Relaxed structures from a DFT study of these cases:
- the reaction ZnCl2(CH3CN)* + CH3CN(g) → ZnCl2(CH3CN)2* at a top Zn atom (originally bonded to 3 O) on bare wurtzite ZnO(10-10)
- the reaction ZnCl2(CH3CN)2* + 2 H* (on O) → Zn vacancy holding 2 H + ZnCl2(CH3CN)2(g) at a top Zn atom (originally bonded to 3 O) on bare wurtzite ZnO(10-10)
- the reaction Zn* + 2 HCl(g) + 2 CH3CN(g) → Zn vacancy holding 2 H + ZnCl2(CH3CN)2(g) at a top Zn atom (originally bonded to 3 O) on bare wurtzite ZnO(10-10)
- the etch reaction ZnO(s) + 2 HCl(g) + 2 CH3CN(g) → ZnCl2(CH3CN)2(g) + H2O(g) of bulk ZnO (P63mc)
- a top Zn atom (originally bonded to 3 O) carrying 2 Cl and 1 CH3CN (the surface has 2 H on its O atoms) on bare wurtzite ZnO(10-10)
- a top Zn atom (originally bonded to 3 O) carrying 2 Cl and 2 CH3CN (the surface has 2 H on its O atoms) on bare wurtzite ZnO(10-10)

They can include metastable forms and reference structures, such as a clean host or a free molecule. Learned potentials proposed many of the starting structures, and made any amorphous part.

A slab (C4Cl2H8N2O64Zn64), relaxed in r2SCAN+rVV10 with the first 64 atoms held:
144
Lattice="12.232 0 0 -5.4269 10.9622 0 0 0 30" pbc="T T F"
O 2.527 0.332 6
O 8.643 0.332 6
O 4.228 3.072 6
O 10.344 3.072 6
O -0.187 5.813 6
O 5.929 5.813 6
O 1.514 8.554 6
O 7.63 8.554 6
Zn 0.992 1.289 6.344
Zn 7.108 1.289 6.344
Zn 2.693 4.03 6.344
Zn 8.809 4.03 6.344
Zn -1.722 6.77 6.344
Zn 4.394 6.77 6.344
Zn -0.02 9.511 6.344
Zn 6.096 9.511 6.344
Zn 3.892 1.382 6.815
Zn 10.008 1.382 6.815
Zn -0.522 4.123 6.815
Zn 5.593 4.123 6.815
Zn 1.179 6.863 6.815
Zn 7.295 6.863 6.815
Zn -3.236 9.604 6.815
Zn 2.88 9.604 6.815
O 5.562 0.35 6.964
O 11.678 0.35 6.964
O 1.147 3.091 6.964
O 7.263 3.091 6.964
O 2.848 5.832 6.964
O 8.964 5.832 6.964
O -1.566 8.572 6.964
O 4.55 8.572 6.964
O 3.349 1.715 8.765
O 9.465 1.715 8.765
O -1.066 4.455 8.765
O 5.05 4.455 8.765
O 0.635 7.196 8.765
O 6.751 7.196 8.765
O -3.779 9.936 8.765
O 2.336 9.936 8.765
Zn 6.102 0.01 8.878
Zn 12.218 0.01 8.878
Zn 1.687 2.75 8.878
Zn 7.803 2.75 8.878
Zn 3.389 5.491 8.878
Zn 9.505 5.491 8.878
Zn -1.026 8.231 8.878
Zn 5.09 8.231 8.878
Zn 3.021 0.02 9.675
Zn 9.136 0.02 9.675
Zn 4.722 2.76 9.675
Zn 10.838 2.76 9.675
Zn 0.307 5.501 9.675
Zn 6.423 5.501 9.675
Zn 2.008 8.242 9.675
Zn 8.124 8.242 9.675
O 0.285 1.722 9.758
O 6.401 1.722 9.758
O 1.986 4.463 9.758
O 8.102 4.463 9.758
O -2.428 7.203 9.758
O 3.688 7.203 9.758
O -0.727 9.944 9.758
O 5.389 9.944 9.758
O 7.588 8.56 11.546
O 2.488 0.307 11.572
O 8.627 0.379 11.57
Zn 0.811 1.364 11.645
Zn 6.945 1.408 11.641
O 4.21 3.089 11.568
O 10.315 3.085 11.555
Zn 2.52 4.123 11.634
Zn 8.65 4.117 11.623
O -0.225 5.812 11.565
O 5.89 5.847 11.55
Zn -1.884 6.871 11.63
Zn 4.206 6.877 11.639
O 1.483 8.574 11.568
Zn -0.191 9.628 11.626
Zn 5.915 9.608 11.636
Zn 3.878 1.367 12.423
Zn 5.605 4.15 12.449
Zn 1.175 6.849 12.431
Zn 7.303 6.855 12.415
Zn 2.873 9.633 12.439
Zn 10.046 1.397 12.499
O 1.145 3.077 12.523
Zn -0.531 4.094 12.484
O 2.837 5.822 12.541
O 8.954 5.824 12.538
O -1.552 8.571 12.534
O 4.524 8.574 12.543
Zn -3.275 9.559 12.515
O 11.676 0.319 12.557
O 5.566 0.357 12.555
O 7.267 3.108 12.566
O 5.096 4.504 14.334
O 6.731 7.205 14.326
O 3.359 1.674 14.35
O 9.467 1.792 14.376
O -1.113 4.472 14.361
Zn 9.468 5.537 14.427
O 0.623 7.18 14.362
Zn -0.963 8.312 14.424
O -3.786 9.736 14.404
O 2.319 9.981 14.364
Zn 6.071 0.06 14.491
Zn 1.66 2.708 14.461
Zn 7.788 2.796 14.476
Zn 3.377 5.472 14.483
Zn 5.004 8.274 14.489
Zn 6.842 10.871 14.506
H 7.341 7.877 14.677
Zn 4.855 2.71 14.92
Zn 2.164 8.163 14.934
Zn -2.33 10.812 14.917
Zn 0.473 5.347 14.952
Zn 3.888 10.952 14.954
H -3.104 7.965 15.055
O 0.314 1.642 15.226
O -2.429 7.284 15.224
O 6.406 1.762 15.331
Zn -1.244 2.691 15.29
O 2.02 4.402 15.279
O 3.678 7.177 15.276
O 5.375 9.931 15.315
O 8.097 4.523 15.39
Zn 6.383 5.525 15.388
O -0.711 9.967 15.383
H 5.638 0.379 17.344
Zn 8.44 4.349 17.291
H -1.932 8.875 17.321
H -3.694 9.089 17.414
Cl 10.497 3.261 17.467
Cl 5.943 5.692 17.545
C -2.825 8.648 17.912
C -3.016 7.225 17.989
C 6.558 2.072 18.133
N 7.347 2.908 18.136
N 9.02 6.096 18.077
C 5.542 1.056 18.197
H 4.561 1.536 18.153
H -2.74 9.064 18.917
H 5.628 0.506 19.136

A slab (C4Cl2H8N2O64Zn64), relaxed in r2SCAN+rVV10 with the first 64 atoms held:
144
Lattice="12.232 0 0 -5.4269 10.9622 0 0 0 30" pbc="T T F"
O 2.527 0.332 6
O 8.643 0.332 6
O 4.228 3.072 6
O 10.344 3.072 6
O -0.187 5.813 6
O 5.929 5.813 6
O 1.514 8.554 6
O 7.63 8.554 6
Zn 0.992 1.289 6.344
Zn 7.108 1.289 6.344
Zn 2.693 4.03 6.344
Zn 8.809 4.03 6.344
Zn -1.722 6.77 6.344
Zn 4.394 6.77 6.344
Zn -0.02 9.511 6.344
Zn 6.096 9.511 6.344
Zn 3.892 1.382 6.815
Zn 10.008 1.382 6.815
Zn -0.522 4.123 6.815
Zn 5.593 4.123 6.815
Zn 1.179 6.863 6.815
Zn 7.295 6.863 6.815
Zn -3.236 9.604 6.815
Zn 2.88 9.604 6.815
O 5.562 0.35 6.964
O 11.678 0.35 6.964
O 1.147 3.091 6.964
O 7.263 3.091 6.964
O 2.848 5.832 6.964
O 8.964 5.832 6.964
O -1.566 8.572 6.964
O 4.55 8.572 6.964
O 3.349 1.715 8.765
O 9.465 1.715 8.765
O -1.066 4.455 8.765
O 5.05 4.455 8.765
O 0.635 7.196 8.765
O 6.751 7.196 8.765
O -3.779 9.936 8.765
O 2.336 9.936 8.765
Zn 6.102 0.01 8.878
Zn 12.218 0.01 8.878
Zn 1.687 2.75 8.878
Zn 7.803 2.75 8.878
Zn 3.389 5.491 8.878
Zn 9.505 5.491 8.878
Zn -1.026 8.231 8.878
Zn 5.09 8.231 8.878
Zn 3.021 0.02 9.675
Zn 9.136 0.02 9.675
Zn 4.722 2.76 9.675
Zn 10.838 2.76 9.675
Zn 0.307 5.501 9.675
Zn 6.423 5.501 9.675
Zn 2.008 8.242 9.675
Zn 8.124 8.242 9.675
O 0.285 1.722 9.758
O 6.401 1.722 9.758
O 1.986 4.463 9.758
O 8.102 4.463 9.758
O -2.428 7.203 9.758
O 3.688 7.203 9.758
O -0.727 9.944 9.758
O 5.389 9.944 9.758
O 7.589 8.566 11.536
O 2.492 0.311 11.568
O 8.615 0.376 11.561
Zn 0.815 1.364 11.645
Zn 6.936 1.407 11.646
O 4.214 3.096 11.576
O 10.313 3.088 11.55
Zn 2.522 4.126 11.633
Zn 8.645 4.111 11.624
O -0.224 5.801 11.572
O 5.894 5.854 11.553
Zn -1.883 6.862 11.626
Zn 4.21 6.886 11.64
O 1.478 8.575 11.566
Zn -0.197 9.628 11.629
Zn 5.915 9.61 11.639
Zn 3.873 1.37 12.43
Zn 1.171 6.853 12.428
Zn 7.318 6.859 12.403
Zn 2.868 9.636 12.441
Zn 10.044 1.389 12.479
O 1.153 3.077 12.527
Zn -0.53 4.077 12.488
Zn 5.605 4.161 12.457
O 2.838 5.828 12.541
O 8.963 5.816 12.55
O -1.564 8.564 12.53
O 4.521 8.58 12.548
Zn -3.284 9.567 12.519
O 11.678 0.324 12.552
O 5.557 0.354 12.561
O 7.256 3.111 12.565
O 9.454 1.787 14.332
O 6.781 7.278 14.298
O 3.36 1.683 14.36
O -1.1 4.431 14.382
O 5.114 4.536 14.361
Zn 9.475 5.481 14.427
O 0.613 7.194 14.36
Zn -1.012 8.314 14.414
O -3.803 9.762 14.389
O 2.303 9.977 14.362
Zn 6.05 0.046 14.502
Zn 1.661 2.721 14.467
Zn 7.785 2.784 14.478
Zn 3.38 5.486 14.476
Zn 5.026 8.295 14.497
Zn 6.834 10.89 14.519
H 7.405 7.968 14.603
Zn 4.864 2.721 14.894
Zn 0.473 5.355 14.92
Zn 2.174 8.156 14.915
Zn -2.352 10.816 14.938
Zn 9.286 0.006 14.963
O 0.322 1.66 15.243
O 6.396 1.755 15.326
Zn -1.269 2.654 15.308
O 2.024 4.422 15.286
Zn 6.417 5.593 15.347
O -2.299 7.154 15.321
O 3.698 7.185 15.279
O 5.355 9.961 15.313
O 8.078 4.514 15.383
O -0.735 9.954 15.392
H -3.054 7.727 15.5
Zn 8.323 4.372 17.313
H -1.134 8.401 17.331
H 5.379 0.503 17.358
Cl 10.152 2.844 17.444
Cl 6.315 6.023 17.532
H 4.24 1.769 17.862
H 0.033 7.176 17.868
C 5.18 1.269 18.112
C 6.245 2.239 18.116
N -2.762 5.823 18.136
C -1.956 6.641 18.102
C -0.926 7.647 18.096
N 7.072 3.035 18.167
H 5.085 0.823 19.103
H -0.862 8.113 19.08

A slab (C4Cl2H8N2O64Zn64), relaxed in r2SCAN+rVV10 with the first 64 atoms held:
144
Lattice="12.232 0 0 -5.4269 10.9622 0 0 0 30" pbc="T T F"
O 2.527 0.332 6
O 8.643 0.332 6
O 4.228 3.072 6
O 10.344 3.072 6
O -0.187 5.813 6
O 5.929 5.813 6
O 1.514 8.554 6
O 7.63 8.554 6
Zn 0.992 1.289 6.344
Zn 7.108 1.289 6.344
Zn 2.693 4.03 6.344
Zn 8.809 4.03 6.344
Zn -1.722 6.77 6.344
Zn 4.394 6.77 6.344
Zn -0.02 9.511 6.344
Zn 6.096 9.511 6.344
Zn 3.892 1.382 6.815
Zn 10.008 1.382 6.815
Zn -0.522 4.123 6.815
Zn 5.593 4.123 6.815
Zn 1.179 6.863 6.815
Zn 7.295 6.863 6.815
Zn -3.236 9.604 6.815
Zn 2.88 9.604 6.815
O 5.562 0.35 6.964
O 11.678 0.35 6.964
O 1.147 3.091 6.964
O 7.263 3.091 6.964
O 2.848 5.832 6.964
O 8.964 5.832 6.964
O -1.566 8.572 6.964
O 4.55 8.572 6.964
O 3.349 1.715 8.765
O 9.465 1.715 8.765
O -1.066 4.455 8.765
O 5.05 4.455 8.765
O 0.635 7.196 8.765
O 6.751 7.196 8.765
O -3.779 9.936 8.765
O 2.336 9.936 8.765
Zn 6.102 0.01 8.878
Zn 12.218 0.01 8.878
Zn 1.687 2.75 8.878
Zn 7.803 2.75 8.878
Zn 3.389 5.491 8.878
Zn 9.505 5.491 8.878
Zn -1.026 8.231 8.878
Zn 5.09 8.231 8.878
Zn 3.021 0.02 9.675
Zn 9.136 0.02 9.675
Zn 4.722 2.76 9.675
Zn 10.838 2.76 9.675
Zn 0.307 5.501 9.675
Zn 6.423 5.501 9.675
Zn 2.008 8.242 9.675
Zn 8.124 8.242 9.675
O 0.285 1.722 9.758
O 6.401 1.722 9.758
O 1.986 4.463 9.758
O 8.102 4.463 9.758
O -2.428 7.203 9.758
O 3.688 7.203 9.758
O -0.727 9.944 9.758
O 5.389 9.944 9.758
O 7.587 8.559 11.55
O 2.489 0.306 11.573
O 8.632 0.38 11.574
Zn 0.813 1.365 11.646
Zn 6.949 1.408 11.639
O 4.204 3.086 11.562
O 10.315 3.087 11.553
Zn 2.519 4.124 11.636
Zn 8.653 4.122 11.624
O -0.226 5.817 11.561
O 5.889 5.844 11.552
Zn -1.885 6.874 11.631
Zn 4.205 6.873 11.639
O 1.483 8.575 11.568
Zn -0.192 9.628 11.625
Zn 5.917 9.612 11.635
Zn 3.876 1.371 12.431
Zn 5.601 4.139 12.442
Zn 1.172 6.849 12.433
Zn 7.298 6.854 12.419
Zn 2.875 9.631 12.435
O 5.566 0.359 12.549
Zn 10.05 1.405 12.504
O 1.148 3.075 12.527
Zn -0.525 4.096 12.476
O 2.835 5.825 12.543
O 8.95 5.83 12.537
O -1.551 8.572 12.537
O 4.527 8.573 12.543
Zn -3.275 9.559 12.519
O 11.677 0.32 12.561
O 7.27 3.108 12.56
O -1.114 4.484 14.336
O 5.074 4.48 14.316
O 6.718 7.187 14.343
O 3.358 1.678 14.356
O 9.475 1.8 14.387
Zn 9.47 5.543 14.428
O 0.627 7.181 14.366
Zn -0.958 8.312 14.428
O -3.785 9.743 14.409
O 2.329 9.973 14.367
Zn 6.077 0.055 14.474
Zn 1.658 2.711 14.472
Zn 7.789 2.799 14.469
Zn 3.371 5.465 14.485
Zn 5.003 8.279 14.484
Zn 6.844 10.88 14.51
H 7.339 7.841 14.707
Zn 2.175 8.151 14.929
Zn -2.324 10.816 14.921
Zn 3.899 10.956 14.939
Zn 4.859 2.696 14.961
Zn 0.461 5.348 14.965
H -3.104 7.987 15.026
O 0.299 1.653 15.231
O -2.441 7.299 15.216
O 6.421 1.749 15.325
Zn -1.247 2.719 15.303
O 2.011 4.408 15.287
O 3.692 7.169 15.285
O 5.379 9.93 15.325
O 8.094 4.529 15.374
Zn 6.364 5.494 15.36
O -0.702 9.97 15.378
H 5.856 0.217 17.27
Zn 8.36 4.374 17.297
H -2.038 8.901 17.296
H -3.797 9.143 17.289
Cl -1.663 3.508 17.425
Cl 5.887 5.351 17.53
C -2.963 8.709 17.848
C -3.17 7.29 17.966
H 1.923 10.562 18.007
C 6.552 0.339 18.104
C 7.118 1.661 18.078
N 7.585 2.711 18.109
N 8.867 6.163 18.079
H -2.92 9.165 18.838
H 6.039 0.179 19.053
